Relaxed surfaces of AuAg7Bi6Cs14Cl42 (P-1)

Miller indices refer to the conventional cell with roughly a = 13.1 Å, b = 13.1 Å, c = 13.1 Å, alpha = 99.2°, beta = 99.9°, gamma = 99.8°. A slab's termination, or an adsorbate's site, needn't be the most stable one. Unless it was free, the lattice is the bulk crystal's, which may come from another functional.

A (-112) slab (14 Ag, 2 Au, 12 Bi, 84 Cl and 28 Cs atoms), relaxed in r2SCAN with the first 28 atoms held:
140
Lattice="16.9813 0 0 -3.4236 23.7606 0 0 0 27.2669" pbc="T T F"
Cl -3.411 23.711 13.357
Cs 3.262 1.587 13.577
Cl 11.968 1.585 13.626
Cs 15.369 3.221 13.584
Cl 6.684 3.285 13.643
Cl 1.743 4.94 13.647
Cs 10.176 5.044 13.624
Cl 13.65 6.726 13.622
Cs 5.048 6.779 13.619
Cs 0.032 8.492 13.648
Cl 8.411 8.544 13.645
Cs 11.886 10.227 13.643
Cl 3.338 10.33 13.62
Cl -1.604 11.986 13.623
Cl 10.093 13.686 13.641
Cs 13.57 15.324 13.648
Cl 0.063 16.971 13.647
Cl 11.919 18.762 13.637
Cl 6.718 20.269 13.63
Cs -1.789 20.487 13.586
Cl 1.593 22.06 13.62
Cs 10.299 22.099 13.577
Cs 5.068 23.707 13.618
Cs 6.692 12.049 13.683
Cs 1.818 13.684 13.689
Cs 8.338 16.932 13.69
Cs 3.445 18.544 13.681
Cl 5.068 15.32 13.91
Cl 12.104 1.884 8.204
Cl 1.621 5.402 8.205
Cl 8.642 8.268 8.235
Cl 15.118 11.548 8.224
Cl 11.897 18.935 8.199
Cl 13.603 6.87 8.316
Cl 13.306 23.643 8.326
Cs 15.386 3.286 8.583
Cs 10.559 5.231 8.618
Cs 5.085 6.93 8.593
Cs 12.011 10.036 8.645
Cs -2.059 20.57 8.582
Cs 10.23 22.117 8.557
Cs -0.249 8.421 8.651
Cl 4.436 4.261 10.655
Cl 5.828 9.544 10.744
Cl 0.959 10.99 10.75
Cl 0.928 2.617 10.845
Cl 9.221 2.812 10.761
Cl 9.432 11.213 10.772
Bi -1.651 12.008 10.824
Ag 0.092 16.946 10.85
Bi 11.771 18.556 10.807
Cl 0.715 19.359 10.763
Cl 9.174 19.548 10.791
Cl 7.554 22.86 10.805
Ag -3.407 23.733 10.829
Bi 11.798 1.653 10.863
Bi 1.79 5.089 10.859
Cl 7.574 6.097 10.939
Ag 13.619 6.806 10.901
Cl 2.631 7.758 10.919
Bi 8.437 8.625 10.893
Cl 4.247 13.084 10.938
Cl 7.248 14.508 10.917
Au 5.041 15.301 10.919
Cl 10.838 15.971 10.914
Cl 2.829 16.095 10.933
Cl 5.835 17.51 10.92
Cl 14.368 17.86 10.902
Cl -0.716 22.813 10.874
Cl 6.047 0.665 11.009
Cl 14.292 0.86 10.959
Ag 6.769 3.339 11.037
Ag 3.437 10.468 10.999
Cl 12.784 12.702 10.984
Ag 9.931 13.664 10.987
Cl -0.677 14.596 10.991
Ag 6.722 20.15 11.031
Cl 12.571 21.09 11.012
Cl 12.78 4.215 11.08
Cl -0.744 5.915 11.061
Cl 10.967 7.725 11.117
Cl 4.291 20.979 11.095
Bi 1.776 21.981 11.062
Cl 14.503 9.438 11.171
Cl 7.558 5.833 16.096
Cl 11.094 7.545 16.149
Cl 5.824 9.355 16.206
Cl 9.282 11.056 16.187
Ag -1.689 11.932 16.23
Bi -0.12 17.05 16.205
Cl 14.347 18.052 16.172
Ag 11.916 18.881 16.236
Cl 5.757 0.674 16.276
Ag 12.13 1.606 16.28
Cl 0.833 2.186 16.328
Cl 9.278 2.568 16.283
Ag 1.643 4.803 16.268
Cl 2.449 7.512 16.348
Cl 14.488 9.173 16.328
Cl 7.769 14.411 16.308
Cl -0.966 14.605 16.258
Cl 6.067 17.941 16.254
Cl 12.803 21.521 16.347
Cl -1.172 22.936 16.334
Au -3.385 23.73 16.348
Cl 14.813 0.763 16.35
Bi 6.732 3.262 16.443
Bi 13.625 6.645 16.374
Ag 8.443 8.465 16.366
Bi 3.29 10.181 16.408
Cl 4.152 12.653 16.422
Bi 10.264 13.617 16.403
Ag 5.063 15.298 16.438
Cl 2.372 16.218 16.393
Cl 4.27 21.171 16.365
Ag 1.565 22.085 16.417
Cl 7.8 23.06 16.353
Cl 12.63 4.058 16.495
Cl 4.121 4.281 16.517
Cl -0.748 5.726 16.523
Cl 12.841 12.458 16.506
Cl 11.084 16.171 16.462
Cl 9.464 19.483 16.476
Cl 0.942 19.672 16.503
Bi 6.867 20.475 16.46
Cl 0.644 11.009 16.612
Cs 10.05 5.234 18.622
Cs 5.329 6.85 18.616
Cs 11.503 10.04 18.649
Cs -0.005 8.34 18.674
Cs 6.676 11.984 18.684
Cs 8.408 16.914 18.71
Cs 3.715 18.461 18.685
Cl 5.332 15.388 18.941
Cl 6.944 3.723 19.043
Cl 13.42 7.002 19.032
Cl 8.458 8.401 18.951
Cl 3.459 9.869 19.062
Cl 9.958 13.387 19.063
Cl 6.741 20.096 19.068

A (10-1) slab (14 Ag, 2 Au, 12 Bi, 84 Cl and 28 Cs atoms), relaxed in r2SCAN with the first 93 atoms held:
140
Lattice="13.186 0 0 -4.3207 16.4256 0 0 0 38.5453" pbc="T T F"
Cl -2.257 13.287 12.341
Cl 3.122 3.418 13.048
Cl 0.988 11.49 13.007
Cl 7.673 11.529 13.035
Cl 9.763 3.309 13.165
Cl -0.07 1.672 13.658
Cs 6.523 1.611 13.783
Cs -2.344 9.74 13.761
Bi -0.026 13.922 13.76
Ag 8.669 5.724 13.858
Cl 4.288 9.907 13.852
Cl -1.047 16.305 14.347
Cl 0.898 8.135 14.488
Cl 5.584 16.264 14.555
Cl 7.529 8.094 14.696
Ag 2.134 2.249 15.185
Cl 2.195 14.492 15.191
Cs 4.28 6.362 15.26
Bi 6.508 10.477 15.283
Cs 8.826 14.658 15.282
Cl 10.874 6.302 15.385
Cl 1.04 4.664 15.878
Cl 7.681 4.555 15.995
Cl -1.191 12.87 16.008
Cl 5.494 12.909 16.036
Cl 4.429 2.833 16.585
Cs 11.062 2.73 16.687
Bi -0.097 6.934 16.708
Cs 2.082 11.042 16.705
Cl 8.739 11.111 16.702
Ag 4.428 15.138 16.757
Cl 1.123 1.121 17.193
Cl 7.671 0.965 17.389
Cl -1.226 9.294 17.492
Cl 5.408 9.38 17.476
Bi 6.546 3.348 18.121
Cl 2.182 7.53 18.098
Cs -0.17 15.772 18.065
Cs 8.702 7.497 18.17
Ag -2.36 11.714 18.158
Cl 6.779 15.77 18.304
Cl 5.474 5.7 18.834
Cl -1.093 5.616 18.883
Cl 3.264 13.959 18.915
Cl -3.516 14.181 18.935
Cs 2.075 3.825 19.445
Cl 8.796 3.83 19.603
Ag 4.284 8.053 19.578
Cl -0.227 12.276 19.554
Au 8.717 16.266 19.578
Cs 6.494 12.281 19.712
Cl 12.084 1.925 20.221
Cl 5.305 2.147 20.242
Cl 3.095 10.406 20.322
Cl 9.662 10.49 20.274
Cl 1.79 0.336 20.853
Ag 10.929 4.392 20.998
Cs -0.134 8.609 20.987
Bi 2.023 12.758 21.036
Cs 8.738 0.334 21.092
Cl 6.386 8.575 21.059
Cl 3.161 6.725 21.681
Cl 9.795 6.811 21.665
Cl 0.898 15.141 21.768
Cl 7.446 14.985 21.964
Ag 4.141 0.968 22.399
Bi 8.666 9.172 22.449
Cl -0.171 4.995 22.455
Cs 6.487 5.064 22.451
Cs -2.493 13.376 22.47
Cl 4.139 13.273 22.572
Cl 3.074 3.197 23.121
Cl 9.759 3.236 23.148
Cl 0.888 11.551 23.162
Cl 7.529 11.442 23.279
Cl -2.305 9.804 23.772
Cs -0.258 1.447 23.875
Bi 2.061 5.629 23.873
Cs 4.288 9.744 23.896
Cl 6.374 1.614 23.966
Ag 6.434 13.856 23.972
Cl 1.04 8.012 24.46
Cl -1.336 16.267 24.602
Cl 7.67 7.971 24.669
Cl 5.295 16.227 24.81
Cl 4.281 6.199 25.305
Ag -0.1 10.382 25.299
Bi 8.594 2.184 25.397
Cs 10.912 6.366 25.395
Cs 2.046 14.495 25.374
Cl 8.639 14.434 25.498
Cl -1.195 12.797 25.992
Cl 5.446 12.688 26.108
Cl 9.484 7.739 8.177
Cl 5.749 5.822 8.967
Cl -0.955 6.143 9.032
Cl 4.595 2.272 9.585
Cs 9.179 4.422 9.574
Au -1.908 8.199 9.564
Cl 6.973 12.137 9.569
Cl 10.311 10.253 10.126
Ag 6.41 0.832 10.25
Cl 12.133 2.408 10.295
Cl 8.759 0.406 10.573
Cs 7.028 8.883 10.622
Bi 4.295 4.778 10.797
Ag 8.968 12.605 10.861
Cl -0.118 8.639 11
Cs 2.017 0.353 11.092
Cl 1.089 15.188 11.595
Cl 3.493 7.156 11.693
Cl 7.855 15.151 11.681
Cl 9.641 6.887 11.882
Cl 6.361 4.773 12.239
Cs 4.727 13.402 12.16
Bi 10.989 1.048 12.255
Ag 2.097 9.255 12.411
Cs -0.338 5.278 12.484
Cl 0.933 4.551 26.043
Cl 7.555 4.66 26.289
Cs 8.896 11.002 26.567
Cs 4.152 2.519 26.707
Ag 6.428 6.837 26.749
Cl 2.362 10.927 26.69
Cl 10.919 2.723 26.792
Bi -2.327 15.1 26.955
Cl -1.126 9.275 27.374
Cl 7.5 0.992 27.454
Cl 0.841 1.014 27.653
Cl 5.611 8.971 27.723
Cs 6.478 15.745 28.029
Cs 1.816 7.427 28.101
Cl -0.041 15.585 28.205
Ag -0.334 3.418 28.263
Bi 4.244 11.423 28.314
Cl -3.404 13.633 28.923
Cl 3.273 13.725 28.901
Cs -0.101 12.164 29.25
Cl 0.738 4.812 29.871
Cl 2.794 10.269 30.13

A (011) slab (14 Ag, 2 Au, 12 Bi, 84 Cl and 28 Cs atoms), relaxed in r2SCAN with the first 96 atoms held:
140
Lattice="13.1691 0 0 0.0545 20.107 0 0 0 36.3342" pbc="T T F"
Cl 7.571 7.754 12.809
Cl 0.92 17.933 12.82
Ag 4.38 2.712 12.877
Bi 10.843 12.926 12.885
Cl 0.979 7.866 12.954
Cl 7.738 18.137 12.992
Cs 12.951 1.339 13.322
Cs 6.442 11.455 13.44
Cl 6.697 1.202 13.491
Cl 13.025 11.495 13.501
Cl 5.437 4.8 14.034
Cl 11.967 4.832 13.992
Ag 2.082 9.989 14.031
Cl 11.897 15.179 14.028
Au 8.694 20.043 14.031
Cl 5.367 15.146 14.069
Cl 4.309 8.484 14.561
Cs 10.892 8.524 14.621
Cl 10.637 18.777 14.57
Cs 4.383 18.639 14.739
Cl 9.596 1.842 15.07
Cl 3.186 12.112 15.108
Cl 3.245 2.045 15.242
Bi 6.491 7.053 15.176
Ag 12.954 17.267 15.185
Cl 9.763 12.224 15.253
Cs 2.096 5.639 15.794
Cl 8.716 5.577 15.772
Cl 1.983 15.737 15.825
Cs 8.594 15.896 15.878
Cl 7.63 9.217 16.236
Cl 0.921 19.332 16.315
Ag 10.775 4.141 16.35
Bi 4.235 14.294 16.382
Cl 1.097 9.24 16.463
Cl 7.437 19.283 16.637
Cl 12.887 2.769 16.884
Cl 6.467 12.905 16.855
Cs 6.443 2.65 17.002
Cs 13.076 12.872 16.993
Ag 8.676 11.421 17.507
Bi 1.969 1.369 17.573
Cl 5.394 6.436 17.604
Cl 11.998 6.356 17.558
Cl 11.888 16.584 17.578
Cl 5.265 16.378 17.667
Cl 10.977 9.993 18.042
Cs 10.675 20.015 18.143
Cs 4.421 9.985 18.191
Cl 4.12 20.007 18.292
Cl 9.648 3.457 18.73
Cl 9.831 13.622 18.667
Cl 3.044 3.537 18.776
Bi 13.073 8.524 18.761
Cl 3.209 13.416 18.757
Ag 6.421 18.579 18.827
Cs 8.599 7.243 19.332
Cs 2.02 17.128 19.342
Cl 2.155 7.124 19.451
Cl 8.63 17.095 19.479
Cl 7.659 10.717 19.697
Cl 0.776 0.653 19.872
Ag 4.267 5.752 19.984
Cl 1.006 10.668 20.019
Bi 10.862 15.706 19.952
Cl 7.412 0.676 20.098
Cs 12.946 4.254 20.54
Cs 6.503 14.104 20.456
Cl 13.113 14.263 20.509
Cl 6.326 4.316 20.562
Cl 11.797 7.848 21.093
Ag 2.143 12.734 21.15
Cl 5.334 17.776 21.081
Bi 8.551 2.84 21.158
Cl 11.911 17.888 21.226
Cl 5.446 8.051 21.264
Cs 10.713 11.361 21.595
Cs 4.15 1.369 21.713
Cl 10.733 1.409 21.773
Cl 4.459 11.223 21.764
Cl 3.075 5.061 22.342
Cl 9.605 5.093 22.301
Au 6.402 9.957 22.303
Cl 3.2 14.821 22.306
Cl 9.73 14.854 22.265
Ag 13.014 20.011 22.303
Cl 8.345 8.691 22.843
Cl 2.071 18.505 22.833
Cs 8.654 18.545 22.894
Cs 2.091 8.554 23.012
Cl 7.359 11.863 23.343
Cl 0.894 2.027 23.381
Bi 4.254 17.074 23.449
Cl 7.471 2.139 23.525
Ag 10.662 7.181 23.457
Cl 1.007 12.067 23.514
Cl 2.964 19.569 8.028
Cl 8.862 9.123 8.383
Cs 1.762 2.701 9.008
Cl 0.799 6.339 9.196
Cs 11.969 9.727 9.447
Cl 1.049 16.505 9.374
Cl 13.146 19.989 10.055
Bi 2.205 18.625 10.268
Cl 11.9 3.484 10.619
Ag 8.478 8.463 10.617
Cl 12.067 13.509 10.606
Cl 4.457 16.836 10.966
Cs 11.159 17.052 11.095
Cl 10.803 7.05 11.291
Cl 3.44 0.777 11.614
Bi 13.112 5.669 11.565
Ag 6.594 16.023 11.795
Cl 9.634 10.759 11.918
Cl 2.141 4.137 12.198
Cl 8.569 14.579 12.16
Cs 8.852 4.317 12.428
Cs 1.917 14.634 12.354
Cs 6.191 5.576 23.906
Cs 13.179 15.366 23.981
Cl 12.901 5.756 24.136
Cl 6.527 15.421 24.174
Cl 5.462 19.241 24.416
Ag 8.503 13.977 24.54
Cl 11.603 9.116 24.72
Bi 1.93 4.224 24.769
Cl 4.239 2.843 25.043
Cs 3.937 12.948 25.239
Cl 10.64 13.164 25.368
Ag 6.565 1.43 25.717
Cl 3.142 6.409 25.716
Cl 3.03 16.491 25.728
Bi 12.891 11.375 26.066
Cl 1.951 10.011 26.28
Cs 3.073 0.166 26.887
Cl 0.878 13.495 26.96
Cl 1.074 3.554 27.138
Cs 0.111 7.192 27.326
Cl 6.18 0.77 27.952
Cl 12.133 10.431 28.306
